Relaxed point defects in BeCN2 (I-4m2)

Each is one defect in a periodic cell, named by the atoms that it adds and removes. Nearby atoms may have rearranged, and its site needn't be the most stable one. Unless it was free, the lattice is the bulk crystal's, which may come from another functional.

N in place of one Be atom (Be19C20N41, charge -6, atomic moments summing to 0.7 μB), loosely relaxed in r2SCAN:
80
Lattice="2.9699 2.9699 8.5713 7.4247 -4.4548 4.2857 5.9397 8.9096 0" pbc="T T T"
N 3.027 1.453 0.849
N 6.256 6.758 1.28
C 3.015 -1.491 2.105
C 2.983 1.451 2.071
C 5.906 2.098 2.109
C 5.83 3.687 2.069
C 5.733 7.651 2.087
N 5.705 4.37 3.219
N 8.414 4.467 3.181
N 2.965 1.452 3.287
N 5.94 1.506 3.313
N 8.954 7.44 3.327
N 6.02 -1.467 3.401
N 8.902 1.593 3.435
N 5.944 7.546 3.443
Be 7.079 4.539 4.105
Be 4.54 1.497 4.191
Be 7.283 1.695 4.23
Be 4.416 4.376 4.165
Be 7.345 7.47 4.177
Be 4.497 -1.502 4.265
Be 7.501 -1.226 4.312
Be 1.521 1.514 4.31
Be 10.37 1.462 4.327
Be 11.312 4.305 4.79
N 4.294 2.921 5.108
N 7.36 6.001 5.108
N 10.385 -0.095 5.157
N 4.478 -0.013 5.15
N 7.411 0.312 5.193
N 10.484 5.969 5.167
N 7.306 3.148 5.252
N 7.525 8.958 5.286
N 10.311 2.772 5.366
N 7.657 -2.284 5.466
N 12.468 4.16 5.825
C 4.576 2.939 6.31
C 7.382 5.934 6.319
C 10.325 -0.047 6.375
C 7.402 0.195 6.404
C 10.479 5.928 6.387
C 10.399 8.869 6.378
C 7.486 3.074 6.451
C 7.459 8.911 6.507
C 7.521 -2.697 6.573
C 10.38 2.836 6.579
N 4.84 2.962 7.476
N 7.399 5.851 7.54
N 10.271 0.029 7.587
N 7.392 0.055 7.616
N 10.455 5.835 7.6
N 10.392 8.822 7.593
N 7.605 2.97 7.669
N 7.401 8.84 7.728
N 10.431 2.952 7.794
N 13.431 5.934 7.783
Be 8.931 5.79 8.45
Be 6.067 2.943 8.517
Be 11.998 3.014 8.544
Be 5.963 5.895 8.505
Be 11.848 8.882 8.543
Be 8.869 -0.004 8.566
Be 11.95 5.924 8.562
Be 8.974 3.053 8.719
Be 8.923 8.625 8.798
N 8.957 -1.436 9.402
N 8.88 7.095 9.415
N 11.897 7.437 9.377
N 11.873 1.399 9.468
N 6.027 1.477 9.456
N 8.914 1.455 9.535
N 8.902 4.505 9.502
N 11.867 4.478 9.57
C 11.6 7.449 10.586
C 14.628 7.4 10.617
C 11.881 1.475 10.679
C 8.961 1.468 10.753
C 11.87 4.52 10.784
N 14.358 7.284 11.762
N 11.907 1.603 11.9

Be in place of one N atom (Be21C20N39, charge +1), loosely relaxed in r2SCAN:
80
Lattice="2.9699 2.9699 8.5713 7.4247 -4.4548 4.2857 5.9397 8.9096 0" pbc="T T T"
N 2.949 1.487 0.906
N 5.961 7.327 0.929
C 2.93 1.489 2.13
C 5.943 1.477 2.14
C 5.929 4.421 2.107
C 5.928 7.382 2.151
C 8.909 7.426 2.164
N 5.89 4.455 3.333
N 2.924 1.49 3.353
N 5.919 1.466 3.368
N 8.891 1.527 3.422
N 8.847 4.466 3.411
N 5.901 7.424 3.365
N 8.873 7.425 3.386
N 6.139 -1.558 3.451
Be 7.581 -1.117 4.197
Be 4.408 1.463 4.265
Be 10.401 1.509 4.295
Be 7.394 1.589 4.308
Be 4.433 4.446 4.266
Be 7.337 4.503 4.288
Be 7.365 7.437 4.287
Be 11.962 5.927 4.405
Be 10.094 4.483 4.512
Be 10.141 7.397 4.477
N 4.399 -0.009 5.223
N 10.451 0.02 5.227
N 4.433 2.958 5.201
N 7.363 3.041 5.234
N 10.496 5.933 5.186
N 7.39 5.975 5.2
N 7.345 8.94 5.155
N 7.453 0.108 5.268
N 10.37 2.984 5.253
C 12.613 5.945 6.331
C 10.398 0.011 6.448
C 4.493 2.954 6.415
C 7.451 5.959 6.423
C 7.39 8.948 6.378
C 10.386 8.896 6.449
C 7.443 0.048 6.488
C 7.426 3.007 6.455
C 10.389 2.963 6.48
C 11.066 5.934 6.477
N 13.24 5.936 7.457
N 4.538 2.932 7.646
N 7.491 5.936 7.643
N 10.528 5.915 7.636
N 7.426 8.943 7.606
N 7.432 -0.002 7.704
N 10.361 0.003 7.673
N 10.4 2.94 7.699
N 7.469 2.96 7.676
N 10.414 8.889 7.668
Be 14.71 5.908 8.391
Be 9.059 11.507 8.417
Be 9.042 5.907 8.468
Be 8.906 -0.015 8.577
Be 5.995 2.961 8.592
Be 8.921 2.982 8.592
Be 11.876 2.975 8.606
Be 11.898 5.922 8.634
Be 6.037 5.955 8.587
Be 8.906 8.818 8.551
Be 11.881 8.888 8.613
N 8.86 -1.527 9.514
N 5.96 1.48 9.514
N 11.885 1.45 9.52
N 8.946 4.445 9.49
N 11.901 4.42 9.549
N 8.946 7.369 9.459
N 11.912 7.425 9.542
N 8.914 1.471 9.581
C 8.997 -1.459 10.713
C 11.926 1.48 10.735
C 9.019 1.439 10.783
C 11.876 4.452 10.769
C 11.871 7.43 10.76
N 11.963 1.539 11.965
N 15.06 7.526 11.951

Be in place of one N atom (Be21C20N39, charge +3), loosely relaxed in r2SCAN:
80
Lattice="2.9699 2.9699 8.5713 7.4247 -4.4548 4.2857 5.9397 8.9096 0" pbc="T T T"
Be 1.328 1.473 0.15
N 2.859 1.46 0.898
N 5.882 7.256 0.968
C 3.033 1.483 2.136
C 5.936 1.483 2.169
C 5.903 4.412 2.185
C 5.887 7.365 2.186
C 8.887 7.405 2.185
N 3.117 1.515 3.332
N 5.915 -1.408 3.373
N 8.936 1.491 3.381
N 5.996 1.555 3.391
N 5.912 4.511 3.407
N 8.915 4.507 3.381
N 5.893 7.475 3.399
N 8.892 7.458 3.403
Be 7.289 -0.965 4.118
Be 1.512 1.481 4.258
Be 4.553 1.464 4.324
Be 10.415 1.508 4.312
Be 7.457 1.643 4.315
Be 4.452 4.489 4.282
Be 7.42 4.549 4.299
Be 10.385 4.458 4.308
Be 10.375 7.444 4.317
Be 7.399 7.481 4.301
N 4.465 0.018 5.233
N 10.394 2.982 5.226
N 7.439 3.088 5.222
N 10.49 5.947 5.211
N 7.418 6.015 5.219
N 7.385 8.977 5.186
N 10.385 0.023 5.257
N 7.408 0.162 5.253
N 4.472 2.982 5.332
C 7.76 -2.967 5.974
C 7.411 3.017 6.438
C 10.377 2.966 6.449
C 10.399 5.927 6.43
C 7.383 5.975 6.436
C 7.412 8.929 6.412
C 10.396 0.014 6.481
C 7.397 0.056 6.471
C 4.403 3.014 6.527
C 10.379 8.904 6.456
N 13.752 5.935 7.144
N 10.299 5.901 7.648
N 7.431 8.859 7.634
N 7.395 -0.053 7.682
N 10.403 0.001 7.704
N 7.392 2.924 7.66
N 10.365 2.946 7.675
N 7.351 5.924 7.66
N 10.361 8.882 7.68
N 4.338 3.023 7.789
Be 8.774 11.329 8.374
Be 8.886 -0.023 8.571
Be 6.029 2.819 8.619
Be 8.882 2.932 8.577
Be 11.832 3.037 8.564
Be 8.809 5.866 8.577
Be 6.002 6.052 8.618
Be 8.884 8.736 8.593
Be 11.845 8.856 8.602
Be 11.474 5.936 8.786
N 8.88 -1.522 9.45
N 5.917 1.423 9.53
N 8.877 1.431 9.502
N 8.825 4.392 9.522
N 11.805 4.479 9.507
N 8.868 7.301 9.537
N 11.824 7.373 9.507
N 11.86 1.514 9.623
C 8.878 1.478 10.714
C 11.872 4.47 10.735
C 11.865 7.419 10.738
C 14.821 7.374 10.668
C 11.81 1.452 10.816
N 14.83 7.348 11.899
N 11.759 1.411 12.08

Be in place of one N atom (Be21C20N39, charge -1), loosely relaxed in r2SCAN:
80
Lattice="2.9699 2.9699 8.5713 7.4247 -4.4548 4.2857 5.9397 8.9096 0" pbc="T T T"
Be 1.4 1.514 0.211
Be 5.941 8.763 0.222
N 2.924 1.483 0.836
N 5.929 7.265 0.993
C 2.961 -1.479 2.132
C 2.173 1.468 2.071
C 5.873 1.481 2.119
C 5.925 4.418 2.146
C 5.942 7.327 2.215
N 2.718 1.524 3.283
N 5.816 1.528 3.34
N 8.921 4.467 3.321
N 5.958 -1.455 3.431
N 8.846 1.497 3.364
N 5.904 4.468 3.37
N 5.943 7.381 3.428
N 8.895 7.436 3.353
Be 4.161 1.473 4.088
Be 10.342 1.486 4.303
Be 7.326 1.569 4.267
Be 4.432 4.444 4.308
Be 7.431 4.493 4.251
Be 10.378 4.475 4.3
Be 7.426 7.464 4.304
Be 10.357 7.452 4.289
Be 7.379 -1.244 4.351
N 4.349 0.032 5.162
N 7.344 0.151 5.246
N 7.376 3.038 5.183
N 10.334 2.983 5.238
N 7.45 5.944 5.199
N 10.405 5.972 5.184
N 10.408 0.008 5.269
N 4.375 2.967 5.274
N 7.366 8.877 5.26
C 8.129 -3.094 6.173
C 4.399 0.027 6.382
C 7.427 2.994 6.404
C 7.457 5.945 6.422
C 10.414 5.948 6.408
C 10.376 -0.011 6.495
C 7.416 0.056 6.468
C 4.365 3.006 6.484
C 10.392 2.96 6.459
C 7.376 8.884 6.475
N 13.395 5.901 7.416
N 7.477 2.941 7.624
N 10.411 5.905 7.626
N 7.479 5.95 7.644
N 10.375 8.921 7.611
N 7.446 -0.012 7.681
N 10.371 -0.008 7.717
N 10.429 2.925 7.682
N 4.385 3.057 7.729
N 7.382 8.906 7.706
Be 12.071 5.915 8.294
Be 14.691 5.945 8.486
Be 8.886 -0.063 8.645
Be 8.94 2.935 8.585
Be 11.901 2.986 8.603
Be 8.981 5.891 8.564
Be 8.887 8.845 8.569
Be 11.868 8.887 8.553
Be 6.101 2.992 8.67
Be 6.163 5.923 8.733
N 11.89 7.406 9.441
N 5.959 1.468 9.478
N 8.924 4.413 9.47
N 11.899 4.449 9.485
N 8.932 7.354 9.496
N 8.908 1.469 9.552
N 11.891 1.469 9.57
N 8.84 -1.466 9.657
C 11.853 4.463 10.702
C 11.89 7.418 10.659
C 8.925 1.491 10.774
C 11.842 1.477 10.785
C 14.865 7.445 10.872
N 11.805 1.486 12.023
N 14.908 7.438 12.107

Be in place of one N atom (Be21C20N39, charge -3), loosely relaxed in r2SCAN:
80
Lattice="2.9699 2.9699 8.5713 7.4247 -4.4548 4.2857 5.9397 8.9096 0" pbc="T T T"
N 2.891 1.512 0.886
N 5.994 7.425 0.882
C 3.003 -1.508 2.117
C 2.897 1.488 2.117
C 5.896 1.491 2.132
C 5.964 4.454 2.106
C 5.968 7.439 2.104
N 5.965 -1.386 3.252
N 2.882 1.459 3.336
N 5.978 4.456 3.331
N 5.946 7.429 3.329
N 8.934 7.399 3.344
N 5.895 1.572 3.352
N 8.923 1.646 3.48
N 8.964 4.535 3.506
Be 7.507 -1.146 4.059
Be 4.434 4.396 4.214
Be 7.451 -4.348 4.276
Be 4.401 1.465 4.262
Be 10.423 1.577 4.301
Be 7.445 4.527 4.309
Be 7.446 7.437 4.252
Be 7.393 1.582 4.379
Be 10.479 4.638 4.431
Be 10.462 7.325 4.402
N 10.431 0.042 5.138
N 7.416 0.148 5.082
N 4.448 0.018 5.181
N 4.418 2.953 5.163
N 10.476 3.018 5.24
N 7.383 3.094 5.238
N 7.392 5.997 5.2
N 7.435 8.865 5.212
N 10.531 5.994 5.363
Be 7.452 -2.496 5.52
C 7.427 -0.617 6.132
C 4.471 -0.011 6.402
C 10.407 -0.011 6.359
C 4.462 2.954 6.388
C 7.45 5.973 6.418
C 7.44 8.898 6.429
C 7.402 3.026 6.454
C 10.413 2.984 6.456
C 11.08 5.89 6.623
C 12.601 5.84 6.758
N 7.436 -0.226 7.446
N 10.401 -0.075 7.575
N 4.487 2.958 7.609
N 7.461 5.932 7.638
N 10.423 8.865 7.625
N 10.375 2.946 7.676
N 7.411 2.969 7.671
N 7.448 8.949 7.653
N 10.467 5.886 7.781
N 13.126 5.791 7.958
Be 6.082 -0.133 8.424
Be 8.779 -0.11 8.398
Be 8.998 5.913 8.474
Be 5.952 5.984 8.524
Be 8.959 8.914 8.545
Be 5.929 2.944 8.568
Be 8.889 2.907 8.566
Be 11.873 2.935 8.552
Be 14.65 5.917 8.555
Be 11.765 5.858 8.841
N 8.877 1.385 9.381
N 11.87 1.395 9.365
N 8.892 -1.53 9.494
N 5.983 1.46 9.462
N 8.869 4.4 9.482
N 8.905 7.418 9.458
N 11.789 4.236 9.648
N 11.829 7.437 9.637
C 8.898 1.465 10.608
C 11.955 1.497 10.581
C 8.921 -1.494 10.717
C 11.849 4.378 10.853
C 11.895 7.483 10.852
N 11.997 1.649 11.789
N 14.888 7.458 11.942

Be in place of one N atom (Be21C20N39, charge +2, atomic moments summing to 0.7 μB), loosely relaxed in r2SCAN:
80
Lattice="2.9699 2.9699 8.5713 7.4247 -4.4548 4.2857 5.9397 8.9096 0" pbc="T T T"
Be 1.312 1.475 0.202
N 2.874 1.467 0.944
N 5.891 7.274 0.964
C 3.036 1.496 2.178
C 5.925 1.493 2.183
C 5.917 4.413 2.155
C 5.886 7.364 2.185
C 8.891 7.41 2.175
N 5.933 -1.37 3.359
N 3.102 1.532 3.378
N 8.919 1.507 3.39
N 5.979 1.58 3.404
N 5.938 4.507 3.373
N 8.936 4.509 3.378
N 5.89 7.446 3.401
N 8.905 7.472 3.395
Be 7.364 -0.949 4.05
Be 4.457 -1.429 4.31
Be 1.531 1.484 4.279
Be 10.402 1.518 4.313
Be 7.443 1.651 4.322
Be 4.45 4.476 4.272
Be 7.422 4.544 4.293
Be 10.413 4.465 4.312
Be 7.403 7.472 4.294
Be 4.538 1.548 4.393
N 4.472 0.044 5.243
N 10.377 0.03 5.22
N 7.412 0.158 5.236
N 10.4 2.994 5.242
N 7.438 3.092 5.229
N 7.429 6.01 5.21
N 10.506 5.969 5.209
N 7.39 8.963 5.189
N 4.462 3.046 5.316
C 7.769 -2.98 6.036
C 10.378 0.011 6.444
C 7.401 3.019 6.446
C 10.412 5.93 6.428
C 7.384 5.967 6.427
C 7.405 8.924 6.415
C 7.389 0.047 6.453
C 10.379 2.964 6.467
C 4.406 3.384 6.499
C 10.378 8.92 6.464
N 13.731 5.927 7.206
N 10.308 5.879 7.646
N 7.417 8.873 7.636
N 7.379 -0.063 7.666
N 10.381 -0.009 7.666
N 7.376 2.928 7.666
N 10.361 2.926 7.691
N 7.348 5.91 7.65
N 10.353 8.876 7.687
N 4.351 3.075 7.791
Be 8.855 11.345 8.335
Be 8.882 -0.027 8.556
Be 5.954 2.827 8.58
Be 8.866 2.927 8.583
Be 11.833 2.93 8.633
Be 8.802 5.859 8.576
Be 5.946 6.048 8.569
Be 8.876 8.755 8.592
Be 11.836 8.847 8.596
Be 11.492 5.893 8.784
N 8.874 -1.512 9.459
N 5.905 1.417 9.522
N 8.858 1.424 9.491
N 8.828 4.39 9.533
N 11.806 4.433 9.516
N 8.86 7.305 9.505
N 11.822 7.346 9.505
N 11.851 1.432 9.613
C 8.88 1.49 10.703
C 11.862 4.446 10.744
C 11.876 7.405 10.735
C 14.833 7.383 10.677
C 11.815 1.082 10.792
N 14.854 7.35 11.906
N 11.766 1.372 12.09

Be in place of one N atom (Be21C20N39, charge -2, atomic moments summing to 0.6 μB), loosely relaxed in r2SCAN:
80
Lattice="2.9699 2.9699 8.5713 7.4247 -4.4548 4.2857 5.9397 8.9096 0" pbc="T T T"
Be 1.341 1.482 0.269
N 2.906 1.48 0.949
N 5.926 7.279 0.993
C 5.882 1.504 2.15
C 5.955 4.412 2.106
C 8.898 7.433 2.149
C 2.273 1.497 2.226
C 5.918 7.349 2.216
N 5.96 4.484 3.322
N 8.937 4.479 3.329
N 5.949 -1.387 3.363
N 2.838 1.549 3.422
N 8.863 1.535 3.364
N 5.869 1.588 3.367
N 5.915 7.374 3.433
N 8.907 7.464 3.373
Be 7.462 -1.09 4.085
Be 4.448 -1.406 4.287
Be 10.341 1.49 4.306
Be 7.357 1.612 4.27
Be 4.25 1.659 4.303
Be 4.432 4.449 4.257
Be 7.431 4.506 4.26
Be 10.396 4.469 4.311
Be 7.421 7.456 4.3
N 4.415 0.049 5.212
N 10.37 0.006 5.194
N 7.382 0.143 5.203
N 7.4 3.054 5.196
N 7.453 5.958 5.189
N 10.458 5.988 5.177
N 10.35 2.988 5.265
N 4.395 3.105 5.293
N 7.391 8.869 5.277
C 8.226 -2.999 6.348
C 7.396 0.042 6.422
C 10.347 -0.009 6.418
C 7.4 3.005 6.419
C 7.432 5.938 6.414
C 10.444 5.942 6.403
C 10.361 8.934 6.43
C 10.384 2.953 6.491
C 4.379 3.657 6.464
C 4.401 5.227 6.458
C 7.393 8.873 6.492
N 13.476 5.912 7.529
N 7.399 -0.019 7.639
N 10.342 0.003 7.638
N 7.415 2.954 7.638
N 7.431 5.911 7.634
N 10.418 5.874 7.621
N 10.397 2.901 7.712
N 4.357 3.109 7.745
N 7.394 8.906 7.719
N 10.361 8.896 7.658
Be 12.068 5.878 8.363
Be 8.951 11.512 8.458
Be 8.884 -0.041 8.57
Be 8.88 2.948 8.587
Be 5.934 3.009 8.636
Be 5.96 5.883 8.639
Be 8.93 5.863 8.554
Be 14.795 5.948 8.6
Be 8.893 8.82 8.59
Be 11.852 8.889 8.559
Be 11.875 2.829 8.742
N 11.892 7.38 9.449
N 5.927 1.45 9.498
N 8.862 1.455 9.492
N 8.899 4.406 9.497
N 11.905 4.42 9.488
N 8.914 7.33 9.455
N 8.833 -1.435 9.588
N 11.866 1.346 9.582
C 8.896 1.507 10.708
C 11.864 4.459 10.706
C 11.9 7.408 10.67
C 14.837 7.445 10.798
N 11.787 1.327 12.013
N 14.87 7.375 12.03

Be in place of one N atom (Be21C20N39, charge -4, atomic moments summing to 0.6 μB), loosely relaxed in r2SCAN:
80
Lattice="2.9699 2.9699 8.5713 7.4247 -4.4548 4.2857 5.9397 8.9096 0" pbc="T T T"
N 2.897 1.524 0.897
N 5.991 7.478 0.88
C 2.993 -1.496 2.124
C 2.929 1.488 2.128
C 5.897 1.481 2.139
C 5.962 4.467 2.112
C 5.958 7.467 2.103
N 5.953 -1.418 3.25
N 2.906 1.444 3.346
N 5.972 4.435 3.339
N 5.943 7.41 3.329
N 8.919 7.385 3.35
N 5.897 1.547 3.361
N 8.911 1.619 3.486
N 8.942 4.507 3.491
Be 7.513 -1.224 4.04
Be 4.432 4.386 4.214
Be 7.43 -4.221 4.305
Be 4.411 1.452 4.273
Be 10.413 1.571 4.297
Be 7.441 4.488 4.305
Be 7.432 7.418 4.253
Be 7.378 1.508 4.401
Be 10.442 4.638 4.435
Be 10.447 7.298 4.419
N 10.44 0.044 5.138
N 7.411 0.064 5.086
N 4.451 0.004 5.186
N 4.415 2.946 5.168
N 10.463 3.006 5.231
N 7.38 3.052 5.245
N 7.369 5.966 5.197
N 7.43 8.847 5.211
N 10.446 5.97 5.355
Be 7.565 -2.435 5.625
C 7.548 -0.669 6.172
C 4.477 -0.008 6.408
C 10.408 -0.018 6.359
C 4.465 2.959 6.396
C 10.412 2.986 6.447
C 7.446 5.961 6.414
C 7.44 8.896 6.427
C 7.399 3.017 6.462
C 11.082 5.877 6.598
C 12.538 5.792 6.696
N 7.453 -0.14 7.458
N 10.405 -0.088 7.574
N 4.486 2.993 7.615
N 7.466 5.943 7.635
N 10.423 8.896 7.631
N 7.41 2.995 7.681
N 10.375 2.95 7.668
N 7.446 8.968 7.652
N 10.461 5.902 7.785
N 13.135 5.759 7.917
Be 6.106 -0.089 8.399
Be 8.772 -0.105 8.412
Be 11.873 2.951 8.543
Be 9.021 5.936 8.457
Be 14.611 5.905 8.539
Be 5.95 5.988 8.524
Be 8.962 8.956 8.545
Be 8.894 2.92 8.564
Be 5.923 2.965 8.573
Be 11.78 5.888 8.789
N 11.856 1.397 9.344
N 8.888 1.397 9.375
N 8.89 -1.544 9.501
N 5.981 1.492 9.47
N 8.872 4.405 9.489
N 8.904 7.457 9.466
N 11.795 4.238 9.647
N 11.854 7.475 9.619
C 8.894 1.462 10.605
C 11.967 1.498 10.559
C 8.924 -1.488 10.725
C 11.89 7.491 10.834
C 11.842 4.366 10.853
N 12.017 1.638 11.768
N 14.885 7.497 11.95

Be in place of one C atom (Be21C19N40, charge -2), relaxed in r2SCAN:
80
Lattice="2.9699 2.9699 8.5713 7.4247 -4.4548 4.2857 5.9397 8.9096 0" pbc="T T T"
N 2.986 1.491 0.898
N 5.949 7.399 0.92
C 2.965 -1.48 2.143
C 2.993 1.484 2.124
C 5.95 1.488 2.146
C 5.944 4.443 2.133
C 5.946 7.404 2.141
N 5.881 -1.421 3.314
N 3 1.473 3.344
N 5.964 1.495 3.367
N 8.92 1.525 3.418
N 5.951 4.447 3.354
N 8.899 4.452 3.425
N 5.942 7.409 3.366
N 8.902 7.416 3.366
Be 7.406 -4.354 4.288
Be 7.427 -1.581 4.289
Be 4.465 -1.491 4.288
Be 4.449 1.484 4.269
Be 7.438 1.481 4.302
Be 10.399 1.5 4.288
Be 4.441 4.444 4.263
Be 7.419 4.456 4.295
Be 10.402 4.455 4.299
Be 7.414 7.441 4.282
N 7.443 -2.967 4.965
N 4.463 2.968 5.144
N 4.468 0.004 5.206
N 7.427 0.016 5.198
N 10.397 -0.006 5.176
N 7.408 2.975 5.219
N 10.392 2.964 5.229
N 7.403 5.935 5.208
N 10.375 5.947 5.224
N 7.493 8.852 5.251
Be 7.426 -2.972 6.425
C 4.461 -0.005 6.428
C 7.42 0.016 6.42
C 10.394 -0.005 6.397
C 4.5 2.94 6.372
C 7.425 2.978 6.441
C 10.394 2.974 6.448
C 7.425 5.937 6.429
C 10.38 5.943 6.449
C 7.451 8.87 6.465
N 7.417 0.021 7.645
N 10.397 0.008 7.616
N 4.518 2.9 7.585
N 7.438 2.984 7.661
N 10.392 2.984 7.669
N 7.439 5.936 7.651
N 10.378 5.933 7.671
N 7.422 8.905 7.692
N 10.392 8.892 7.65
N 13.36 5.929 7.886
Be 8.913 -0.008 8.56
Be 5.921 2.979 8.57
Be 8.914 2.971 8.578
Be 11.886 2.971 8.569
Be 5.923 5.937 8.553
Be 8.918 5.933 8.566
Be 11.979 5.933 8.568
Be 14.751 5.959 8.556
Be 8.904 8.917 8.576
Be 11.885 8.896 8.575
N 8.917 1.489 9.444
N 11.868 1.455 9.427
N 8.992 -1.422 9.496
N 5.941 1.495 9.492
N 8.897 4.453 9.495
N 8.895 7.411 9.483
N 11.818 4.38 9.551
N 11.814 7.48 9.554
C 8.898 -1.475 10.711
C 8.873 1.511 10.672
C 11.914 1.497 10.654
C 11.86 4.422 10.763
C 11.848 7.463 10.769
N 11.94 1.559 11.866
N 14.781 7.348 11.928

Be in place of one C atom (Be21C19N40, charge -1, atomic moments summing to 0.7 μB), loosely relaxed in r2SCAN:
80
Lattice="2.9699 2.9699 8.5713 7.4247 -4.4548 4.2857 5.9397 8.9096 0" pbc="T T T"
N 2.864 1.492 0.904
N 5.958 7.416 0.918
C 2.941 1.482 2.134
C 5.954 4.444 2.146
C 5.953 7.409 2.141
C 5.935 1.488 2.157
C 8.913 7.426 2.156
N 5.892 -1.424 3.315
N 2.992 1.466 3.348
N 5.955 1.492 3.378
N 8.914 1.517 3.414
N 5.969 4.444 3.368
N 8.925 4.457 3.43
N 5.948 7.397 3.364
N 8.912 7.407 3.379
Be 7.414 -1.489 4.198
Be 4.466 -1.482 4.293
Be 4.445 1.476 4.274
Be 7.433 1.486 4.305
Be 10.396 1.499 4.291
Be 4.456 4.449 4.255
Be 10.422 4.448 4.3
Be 7.439 4.451 4.306
Be 7.42 7.426 4.293
N 7.437 -2.97 4.874
N 4.46 0.003 5.214
N 7.42 -0.005 5.198
N 10.384 -0.006 5.183
N 4.455 2.968 5.151
N 7.414 2.967 5.232
N 10.405 2.964 5.23
N 7.432 5.929 5.222
N 10.489 5.947 5.227
N 7.463 8.858 5.247
Be 7.412 -2.971 6.395
C 7.418 0.008 6.421
C 10.395 -0.005 6.404
C 4.488 2.945 6.372
C 7.427 5.933 6.444
C 10.399 8.906 6.437
C 7.423 2.977 6.453
C 10.398 2.975 6.45
C 10.416 5.945 6.457
C 7.441 8.875 6.463
N 7.419 0.034 7.644
N 10.405 0.004 7.624
N 4.506 2.904 7.59
N 7.427 2.993 7.675
N 10.392 2.991 7.671
N 7.418 5.935 7.666
N 10.367 5.938 7.673
N 7.426 8.908 7.689
N 10.397 8.899 7.659
N 13.347 5.935 7.827
Be 8.915 -0.008 8.55
Be 2.982 2.974 8.49
Be 5.923 2.97 8.573
Be 8.91 2.984 8.574
Be 11.887 2.984 8.566
Be 5.909 5.949 8.555
Be 8.902 5.938 8.581
Be 11.984 5.949 8.591
Be 14.724 5.928 8.568
Be 8.907 8.909 8.582
Be 11.886 8.903 8.585
N 8.921 1.488 9.446
N 11.879 1.461 9.433
N 8.964 -1.44 9.486
N 5.946 1.498 9.504
N 11.833 4.397 9.545
N 8.875 4.454 9.506
N 8.894 7.415 9.496
N 11.839 7.474 9.558
C 8.908 -1.478 10.701
C 8.884 1.506 10.668
C 11.9 1.495 10.654
C 11.862 4.43 10.76
C 11.872 7.458 10.774
N 11.91 1.553 11.871
N 14.814 7.36 11.923

C in place of one Be atom (Be19C21N40, charge +2), loosely relaxed in r2SCAN:
80
Lattice="2.9699 2.9699 8.5713 7.4247 -4.4548 4.2857 5.9397 8.9096 0" pbc="T T T"
N 5.917 7.643 0.779
N 2.913 1.479 0.973
C 5.912 7.584 2.037
C 2.954 1.496 2.195
C 5.917 1.5 2.162
C 5.944 4.507 2.154
C 8.89 7.399 2.159
N 5.908 7.399 3.226
N 5.936 -1.537 3.348
N 8.902 1.441 3.331
N 2.978 1.514 3.421
N 5.933 1.471 3.388
N 5.956 4.443 3.378
N 8.988 4.43 3.362
N 8.907 7.396 3.381
Be 7.418 -1.518 4.207
Be 4.477 1.43 4.29
Be 7.428 1.429 4.284
Be 10.381 1.461 4.276
Be 7.456 4.418 4.293
Be 4.474 4.492 4.271
Be 7.442 7.375 4.289
Be 10.397 7.395 4.286
Be 7.437 10.361 4.289
Be 10.39 4.439 4.359
N 7.408 -3.218 5.076
N 7.424 -0.116 5.202
N 4.456 -0.032 5.202
N 10.383 -0.008 5.23
N 7.432 2.917 5.206
N 10.418 2.943 5.198
N 7.419 5.914 5.206
N 10.424 5.916 5.224
N 7.366 8.879 5.16
N 4.473 2.974 5.344
C 13.369 5.751 6.332
C 7.433 -0.082 6.425
C 4.462 -0.006 6.423
C 7.358 2.945 6.427
C 10.359 2.955 6.422
C 7.412 5.935 6.433
C 10.386 5.942 6.449
C 7.394 8.9 6.386
C 10.394 -0.017 6.452
C 4.288 2.974 6.532
N 13.381 5.941 7.522
N 10.32 2.983 7.643
N 7.419 8.934 7.608
N 10.402 8.944 7.647
N 7.438 -0.038 7.65
N 10.401 -0.032 7.683
N 7.303 2.984 7.651
N 7.406 5.959 7.656
N 10.365 5.973 7.669
N 4.232 2.968 7.79
Be 8.905 8.919 8.492
Be 8.898 0.049 8.55
Be 8.828 3.011 8.572
Be 11.789 2.976 8.566
Be 5.93 5.935 8.583
Be 11.816 5.949 8.588
Be 8.875 5.986 8.589
Be 11.884 8.901 8.573
C 8.908 11.867 8.56
Be 5.911 2.963 8.657
N 5.891 1.467 9.506
N 8.871 1.505 9.474
N 11.877 1.51 9.47
N 8.868 4.493 9.51
N 11.884 4.455 9.451
N 11.908 7.405 9.485
N 8.898 7.526 9.503
N 8.889 -1.518 9.615
C 8.888 1.476 10.695
C 11.884 1.481 10.693
C 11.875 4.435 10.681
C 11.936 7.4 10.711
C 9.084 -1.507 10.805
N 11.88 1.431 11.917
N 15.074 7.421 12.06
